Relaxed point defects in MgZn3O4 (P-43m)

Each is one defect in a periodic cell, named by the atoms that it adds and removes. Nearby atoms may have rearranged, and its site needn't be the most stable one. Unless it was free, the lattice is the bulk crystal's, which may come from another functional.

One O vacancy (Mg20O79Zn60, charge +2), relaxed in r2SCAN:
159
Lattice="4.5527 9.1054 9.1054 9.1054 -4.5527 9.1054 4.5527 9.1054 -9.1054" pbc="T T T"
O 5.663 7.961 -5.68
Zn 6.824 6.779 -4.5
Zn 6.827 11.388 -4.516
O 5.667 5.664 -3.405
O 7.962 7.986 -3.443
O 5.681 10.23 -3.434
O 7.975 12.541 -3.428
Zn 6.835 4.541 -2.267
Zn 4.542 6.827 -2.265
Zn 9.088 6.838 -2.281
Zn 6.824 9.107 -2.268
Zn 9.1 11.395 -2.268
Zn 6.837 13.668 -2.268
O 5.674 3.412 -1.121
O 3.425 5.658 -1.116
O 7.975 5.684 -1.135
O 5.684 7.967 -1.135
O 10.223 7.988 -1.143
O 7.968 10.243 -1.14
O 7.988 14.815 -1.123
Zn 2.542 2.533 -0.275
Mg 4.61 4.593 0.018
Mg 9.102 4.56 0.002
Zn 6.845 6.844 0.001
Zn 11.341 6.845 -0.019
Mg 4.563 9.102 0.003
Mg 9.096 9.12 -0.008
Zn 6.824 11.382 -0.002
Mg 9.104 13.657 0.001
O 5.681 1.124 1.12
O 3.435 3.43 1.14
O 7.979 3.42 1.123
O 10.243 5.69 1.125
O 7.986 7.985 1.133
O 12.522 7.98 1.112
O 5.688 10.235 1.133
O 10.227 10.251 1.12
O 7.972 12.532 1.125
O 10.236 14.791 1.132
O 12.521 3.41 1.154
O 5.715 5.701 1.152
Zn 4.593 2.271 2.276
Zn 9.094 2.271 2.277
Zn 11.343 4.542 2.274
Zn 6.854 4.552 2.285
Zn 4.576 6.847 2.288
Zn 9.104 6.834 2.273
Zn 6.836 9.111 2.282
Zn 11.343 9.161 2.279
Zn 9.097 11.395 2.276
Zn 6.824 13.64 2.281
Zn 11.381 13.648 2.271
Zn 9.088 15.888 2.283
Zn 2.531 -0.28 2.532
Zn 13.384 7.087 2.535
O 3.421 1.138 3.425
O 7.965 1.126 3.416
O 5.687 3.421 3.415
O 10.233 3.415 3.421
O 3.432 5.692 3.427
O 7.998 5.681 3.424
O 12.524 5.661 3.421
O 5.696 7.986 3.438
O 10.264 7.966 3.414
O 14.796 7.986 3.428
O 7.99 10.236 3.426
O 12.546 10.223 3.418
O 10.242 12.525 3.425
O 7.969 14.773 3.433
O 12.515 14.804 3.411
Mg 9.094 -0.003 4.542
Zn 11.372 2.27 4.549
Mg 4.563 4.551 4.544
Zn 6.85 6.828 4.541
Mg 9.12 9.098 4.541
Zn 6.835 11.376 4.539
Zn 11.399 11.386 4.543
Mg 13.646 13.66 4.54
Mg 4.591 0.015 4.594
Zn 6.841 2.283 4.551
Mg 9.111 4.545 4.558
Mg 13.649 4.541 4.573
Zn 11.351 6.831 4.603
Mg 4.558 9.118 4.55
Mg 13.681 9.156 4.599
Mg 9.102 13.642 4.556
O 7.96 -1.124 5.68
O 10.219 1.129 5.675
O 5.693 1.156 5.696
O 7.982 3.421 5.684
O 12.522 3.407 5.682
O 5.706 5.673 5.667
O 10.242 5.666 5.694
O 7.999 7.968 5.679
O 12.553 7.969 5.666
O 5.688 10.241 5.69
O 10.262 10.22 5.668
O 14.815 10.27 5.702
O 7.973 12.513 5.7
O 12.533 12.528 5.685
O 14.765 14.808 5.663
Zn 9.092 -2.268 6.792
Zn 6.831 0.016 6.832
Zn 11.393 0.047 6.784
Zn 9.103 2.279 6.835
Zn 6.838 4.541 6.83
Zn 11.387 4.537 6.844
Zn 4.565 6.787 6.78
Zn 9.116 6.82 6.836
Zn 13.671 6.825 6.837
Zn 6.84 9.09 6.784
Zn 11.402 9.095 6.825
Zn 9.165 11.379 6.78
Zn 13.665 11.398 6.845
Zn 15.885 13.677 6.783
O 7.962 -3.393 7.963
O 10.223 -1.13 7.97
O 7.977 1.132 7.982
O 5.681 3.432 7.977
O 10.246 3.404 7.981
O 7.989 5.672 7.976
O 12.542 5.674 7.968
O 5.714 7.965 7.961
O 10.252 7.968 7.968
O 14.795 7.982 7.968
O 7.985 10.216 7.963
O 12.537 10.236 7.969
O 14.811 12.545 7.988
Mg 17.977 13.424 8.866
Mg 9.108 0.021 9.104
Zn 6.83 2.288 9.101
Zn 11.396 2.276 9.115
Mg 9.115 4.534 9.102
Zn 6.835 6.786 9.091
Zn 11.4 6.815 9.097
Mg 9.131 9.093 9.093
Mg 13.653 9.093 9.103
Zn 15.89 11.339 9.116
Zn 11.396 11.375 9.103
O 10.239 1.125 10.24
O 7.98 3.419 10.241
O 12.542 3.416 10.239
O 10.25 5.666 10.222
O 7.979 7.966 10.214
O 12.526 7.967 10.232
O 14.776 10.219 10.247
Zn 11.392 0.038 11.389
Zn 9.116 2.285 11.386
Zn 11.399 4.544 11.382
Zn 9.157 6.78 11.378
Zn 13.66 6.826 11.378
Zn 11.389 9.099 11.37
O 10.241 3.429 12.532
O 12.524 5.688 12.532
O 10.213 7.988 12.516
O 14.785 7.967 12.535
Zn 11.374 6.839 13.643
Zn 11.4 2.299 13.66
O 12.542 3.444 14.81

One Mg vacancy (Mg19O80Zn60, charge -2), relaxed in r2SCAN:
159
Lattice="4.5527 9.1054 9.1054 9.1054 -4.5527 9.1054 4.5527 9.1054 -9.1054" pbc="T T T"
O 5.7 7.962 -5.656
Zn 6.823 11.361 -4.585
Zn 6.847 6.832 -4.548
O 5.701 5.684 -3.409
O 7.992 7.967 -3.402
O 5.678 10.227 -3.422
O 7.962 12.508 -3.429
Zn 2.284 4.568 -2.285
Zn 6.85 4.559 -2.264
Zn 4.557 6.841 -2.29
Zn 9.15 6.821 -2.262
Zn 6.835 9.104 -2.279
Zn 9.104 11.384 -2.275
O 5.695 3.432 -1.129
O 3.44 5.697 -1.134
O 7.987 5.691 -1.118
O 5.683 7.981 -1.126
O 10.217 8.007 -1.114
O 7.963 10.247 -1.125
O 7.948 14.763 -1.146
Zn 2.243 2.244 -0.002
Zn 6.827 2.278 0.011
Mg 4.563 4.562 -0.002
Mg 9.125 4.557 0.01
Zn 6.836 6.834 0.005
Zn 11.413 6.799 0.007
Mg 9.095 9.12 0.008
Zn 6.822 11.397 0.002
Mg 9.103 13.683 -0.005
O 5.681 1.125 1.13
O 3.453 3.441 1.121
O 7.973 3.431 1.129
O 5.687 5.695 1.133
O 10.205 5.712 1.15
O 7.96 7.996 1.139
O 12.515 7.998 1.145
O 5.678 10.242 1.132
O 10.226 10.253 1.133
O 7.967 12.547 1.123
O 10.243 14.772 1.144
O 12.404 3.32 1.246
O 1.252 1.24 1.251
Zn 2.254 -0.011 2.248
Zn 11.403 4.571 2.245
Zn 13.651 6.79 2.241
Zn 9.109 15.983 2.241
Zn 4.526 2.264 2.276
Zn 9.13 2.293 2.273
Zn 2.267 4.506 2.269
Zn 6.829 4.553 2.28
Zn 4.546 6.824 2.289
Zn 9.09 6.842 2.29
Zn 6.819 9.115 2.295
Zn 11.372 9.108 2.273
Zn 9.101 11.41 2.267
Zn 11.389 13.663 2.27
O 7.976 1.146 3.413
O 5.681 3.412 3.413
O 10.201 3.449 3.447
O 3.411 5.664 3.41
O 7.951 5.698 3.434
O 12.506 5.704 3.448
O 5.671 7.981 3.428
O 10.22 7.997 3.43
O 14.773 7.987 3.449
O 12.521 10.24 3.427
O 7.975 10.26 3.413
O 10.24 12.533 3.425
O 7.986 14.783 3.447
O 12.537 14.773 3.431
O 3.455 1.11 3.452
Mg 9.118 0.026 4.542
Zn 11.383 2.303 4.518
Mg 4.538 4.531 4.542
Mg 13.655 4.556 4.531
Mg 4.574 -0.012 4.571
Zn 6.828 2.278 4.555
Mg 9.08 4.569 4.567
Zn 6.804 6.836 4.591
Zn 11.357 6.833 4.555
Mg 9.092 9.127 4.553
Mg 13.637 9.098 4.558
Zn 6.829 11.408 4.554
Zn 11.38 11.386 4.554
Mg 13.667 13.644 4.555
Mg 9.121 13.672 4.556
O 7.998 -1.094 5.66
O 5.695 1.13 5.698
O 10.246 1.156 5.675
O 7.962 3.425 5.697
O 12.528 3.437 5.683
O 5.659 5.652 5.661
O 10.213 5.694 5.701
O 7.983 7.991 5.662
O 12.503 7.979 5.696
O 10.233 10.246 5.683
O 14.768 10.226 5.681
O 5.7 10.259 5.662
O 7.991 12.544 5.681
O 12.526 12.525 5.684
O 14.778 14.779 5.662
Zn 6.842 -0.025 6.837
Zn 9.104 2.278 6.831
Zn 6.814 4.58 6.835
Zn 11.37 4.559 6.826
Zn 9.056 6.839 6.842
Zn 13.648 6.823 6.814
Zn 11.354 9.105 6.842
Zn 15.923 9.095 6.82
Zn 9.101 11.392 6.838
Zn 13.658 11.377 6.839
Zn 9.117 -2.297 6.864
Zn 4.54 6.854 6.864
Zn 6.786 9.113 6.869
Zn 15.976 13.655 6.869
O 7.869 -3.3 7.863
O 5.789 7.857 7.863
O 10.26 -1.1 7.961
O 7.981 1.131 7.98
O 5.675 3.424 7.979
O 10.245 3.415 7.981
O 7.99 5.654 7.992
O 12.523 5.682 7.978
O 10.219 7.97 7.986
O 14.767 7.966 7.97
O 7.994 10.247 7.967
O 12.51 10.231 7.976
O 14.766 12.522 7.966
Mg 9.106 -0.02 9.103
Zn 6.828 2.278 9.098
Zn 11.386 2.266 9.108
Mg 9.112 4.542 9.114
Mg 13.656 4.555 9.109
Zn 11.369 6.827 9.109
Zn 6.795 6.864 9.113
Mg 9.082 9.104 9.115
Mg 13.643 9.1 9.101
Zn 15.965 11.417 9.102
O 10.241 1.117 10.231
O 7.982 3.409 10.239
O 12.53 3.421 10.238
O 10.247 5.666 10.245
O 12.518 7.968 10.236
O 14.755 10.222 10.223
O 8.002 7.951 10.257
Zn 9.111 2.256 11.375
Zn 11.39 4.548 11.401
Zn 9.118 6.82 11.397
Zn 13.662 6.841 11.39
Zn 11.378 9.109 11.387
Zn 15.942 9.157 11.373
O 10.233 3.406 12.522
O 12.539 5.683 12.533
O 10.256 7.966 12.541
O 14.797 7.999 12.514
Zn 11.38 2.257 13.66
Mg 13.658 4.556 13.686
Zn 11.405 6.828 13.696
O 12.511 3.405 14.767

One Zn vacancy (Mg20O80Zn59, charge -2), relaxed in r2SCAN:
159
Lattice="4.5527 9.1054 9.1054 9.1054 -4.5527 9.1054 4.5527 9.1054 -9.1054" pbc="T T T"
O 5.695 7.964 -5.676
Zn 6.84 6.836 -4.561
Zn 6.815 11.38 -4.583
O 5.688 5.689 -3.427
O 7.984 7.962 -3.415
O 5.701 10.221 -3.404
O 8.015 12.504 -3.385
Zn 6.826 4.558 -2.287
Zn 4.571 6.845 -2.278
Zn 9.115 6.811 -2.273
Zn 6.849 9.108 -2.269
Zn 9.131 11.368 -2.256
O 10.217 7.963 -1.152
O 5.683 3.437 -1.133
O 3.44 5.7 -1.133
O 7.97 5.673 -1.131
O 5.702 7.978 -1.118
O 7.996 10.222 -1.108
O 7.956 14.76 -1.142
Zn 2.247 2.281 0.038
Zn 6.802 2.27 -0.001
Mg 9.095 4.538 -0.001
Mg 4.558 4.566 0.001
Mg 13.65 4.568 0.018
Zn 6.85 6.835 0.007
Zn 11.414 6.832 0.041
Mg 4.562 9.118 -0.01
Mg 9.139 9.096 0.017
Zn 6.836 11.38 -0.014
Zn 11.396 11.353 0.018
Mg 9.102 13.655 -0.005
O 1.26 1.003 1
O 12.403 8.104 1.006
O 5.669 1.126 1.14
O 3.45 3.436 1.12
O 7.956 3.412 1.122
O 12.503 3.402 1.105
O 5.7 5.689 1.126
O 10.207 5.67 1.112
O 7.981 7.984 1.141
O 5.691 10.239 1.132
O 7.959 12.538 1.129
O 10.222 14.789 1.129
O 10.207 10.272 1.15
Zn 2.253 0.041 2.271
Zn 4.527 2.275 2.291
Zn 9.09 2.261 2.266
Zn 6.831 4.55 2.282
Zn 11.406 4.588 2.268
Zn 4.564 6.838 2.266
Zn 9.128 6.828 2.279
Zn 6.838 9.112 2.289
Zn 11.403 9.07 2.27
Zn 9.089 11.394 2.287
Zn 11.378 13.662 2.263
Zn 9.102 15.967 2.267
O 3.454 1.103 3.449
O 7.962 1.116 3.424
O 5.688 3.417 3.426
O 10.196 3.4 3.399
O 3.461 5.704 3.405
O 7.969 5.691 3.424
O 5.689 7.985 3.428
O 10.2 8 3.44
O 7.957 10.257 3.444
O 12.512 10.25 3.429
O 10.225 12.549 3.424
O 7.968 14.805 3.411
O 12.533 14.77 3.428
O 12.391 5.56 3.54
O 14.924 8.092 3.552
Zn 11.386 2.323 4.535
Mg 4.532 4.535 4.546
Mg 9.124 4.569 4.541
Mg 13.664 4.583 4.526
Zn 11.396 6.826 4.508
Mg 13.646 9.076 4.525
Zn 11.367 11.381 4.543
Mg 13.662 13.636 4.549
Mg 9.098 13.685 4.544
Mg 4.573 -0.012 4.576
Mg 9.106 0.012 4.565
Zn 6.831 2.276 4.562
Zn 6.823 6.826 4.567
Mg 4.547 9.094 4.565
Mg 9.085 9.116 4.571
Zn 6.805 11.395 4.575
O 7.99 -1.13 5.696
O 5.712 1.115 5.702
O 10.248 1.153 5.669
O 7.98 3.441 5.668
O 12.549 3.418 5.696
O 5.676 5.663 5.672
O 10.193 5.71 5.712
O 7.948 7.99 5.698
O 12.498 7.99 5.696
O 5.671 10.233 5.691
O 14.757 10.242 5.696
O 10.223 10.251 5.686
O 12.516 12.527 5.681
O 7.972 12.552 5.671
O 14.79 14.768 5.674
Zn 11.385 0.027 6.83
Zn 9.126 2.309 6.818
Zn 6.83 4.552 6.829
Zn 11.39 4.585 6.792
Zn 4.53 6.802 6.817
Zn 9.081 6.846 6.847
Zn 13.651 6.832 6.793
Zn 11.353 9.102 6.834
Zn 15.917 9.08 6.791
Zn 9.095 11.405 6.826
Zn 13.633 11.369 6.827
Zn 15.929 13.635 6.834
Zn 9.11 -2.279 6.868
Zn 6.856 -0.007 6.878
Zn 6.808 9.114 6.873
O 7.956 -3.442 7.959
O 10.256 -1.107 7.958
O 8.016 1.166 7.959
O 5.703 3.42 7.994
O 10.253 3.454 7.966
O 7.956 5.685 7.991
O 12.534 5.694 7.972
O 5.643 7.944 7.953
O 10.215 7.985 8
O 14.779 7.963 7.97
O 12.505 10.231 7.983
O 7.995 10.252 7.951
O 14.766 12.513 7.97
Mg 9.116 -0.013 9.127
Zn 11.388 2.295 9.093
Mg 9.104 4.557 9.103
Zn 11.371 6.824 9.099
Zn 6.81 6.858 9.115
Mg 9.068 9.114 9.122
Mg 13.645 9.091 9.091
Zn 15.924 11.367 9.089
O 10.263 1.15 10.218
O 7.983 3.426 10.238
O 12.544 3.44 10.226
O 10.247 5.669 10.241
O 12.52 7.969 10.235
O 14.768 10.22 10.22
O 7.998 7.937 10.254
Zn 11.355 -0.04 11.387
Zn 9.106 2.247 11.372
Zn 11.386 4.538 11.391
Zn 9.115 6.815 11.394
Zn 13.658 6.829 11.378
Zn 11.366 9.096 11.383
Zn 15.926 9.119 11.381
O 10.237 3.407 12.522
O 12.535 5.678 12.532
O 10.249 7.957 12.547
O 14.777 7.985 12.528
Zn 11.373 2.225 13.641
Zn 11.399 6.825 13.682
O 12.509 3.401 14.774

In in place of one Mg atom (InMg8O36Zn27, charge -1), relaxed in r2SCAN:
72
Lattice="0 -4.5527 -9.1054 -9.1054 0 4.5527 -4.5527 9.1054 0" pbc="T T T"
O -3.421 1.118 -7.974
O -5.765 3.348 -7.895
Zn -4.555 -2.262 -6.831
Zn -2.273 0.001 -6.816
Zn -4.536 2.235 -6.797
Zn -6.881 4.571 -6.79
O -5.672 -3.42 -5.684
O -7.959 -1.13 -5.682
O -3.428 -1.124 -5.678
O -5.69 1.113 -5.668
O -8.005 3.416 -5.659
O -3.421 3.41 -5.684
O -5.693 5.682 -5.676
Zn -2.291 -2.279 -4.55
Zn -6.782 -2.241 -4.565
Mg -4.554 0.003 -4.55
Zn -6.837 2.27 -4.556
Mg -4.559 4.536 -4.571
Mg -9.089 -0.018 -4.547
Zn -11.338 2.224 -4.543
Mg -9.126 4.548 -4.54
O -10.234 -1.124 -3.413
O -5.662 -1.112 -3.41
O -1.132 -1.131 -3.434
O -7.97 1.117 -3.42
O -3.436 1.141 -3.443
O -10.236 3.406 -3.413
O -5.686 3.418 -3.436
O -7.985 5.675 -3.426
O -7.901 -3.343 -3.342
Zn -6.82 -0.001 -2.266
Zn -2.307 -0.014 -2.32
Zn -9.093 2.262 -2.276
Zn -4.548 2.286 -2.284
Zn -6.831 4.542 -2.293
Zn -9.108 6.825 -2.278
Zn -4.567 6.785 -2.329
Zn -9.121 -2.236 -2.224
Zn -11.348 4.53 -2.239
O -1.209 1.215 -1.206
O -7.967 -1.105 -1.1
O -3.419 -1.128 -1.143
O -10.228 1.129 -1.123
O -5.667 1.137 -1.135
O -7.97 3.419 -1.138
O -3.445 3.454 -1.138
O -10.213 5.682 -1.121
O -5.693 5.681 -1.146
Mg -9.103 0.014 0.018
Mg -4.536 0.006 -0.016
In -0.001 -0.001 -0.002
Zn -11.373 2.274 0.004
Zn -6.813 2.28 -0.015
Zn -2.316 2.328 0.016
Mg -9.097 4.545 -0.009
Mg -4.568 4.57 -0.004
Zn -11.371 6.826 -0.003
Zn -6.865 6.798 -0.025
O -7.96 1.142 1.126
O -3.43 1.141 1.128
O -10.231 3.433 1.109
O -5.681 3.431 1.123
O -12.522 5.656 1.095
O -7.984 5.662 1.127
O -10.201 7.971 1.104
Zn -6.777 0.015 2.231
Zn -9.078 2.316 2.243
Zn -11.376 4.551 2.265
Zn -6.825 4.559 2.27
Zn -9.102 6.821 2.271
O -12.445 7.892 3.337
O -10.207 5.649 3.416
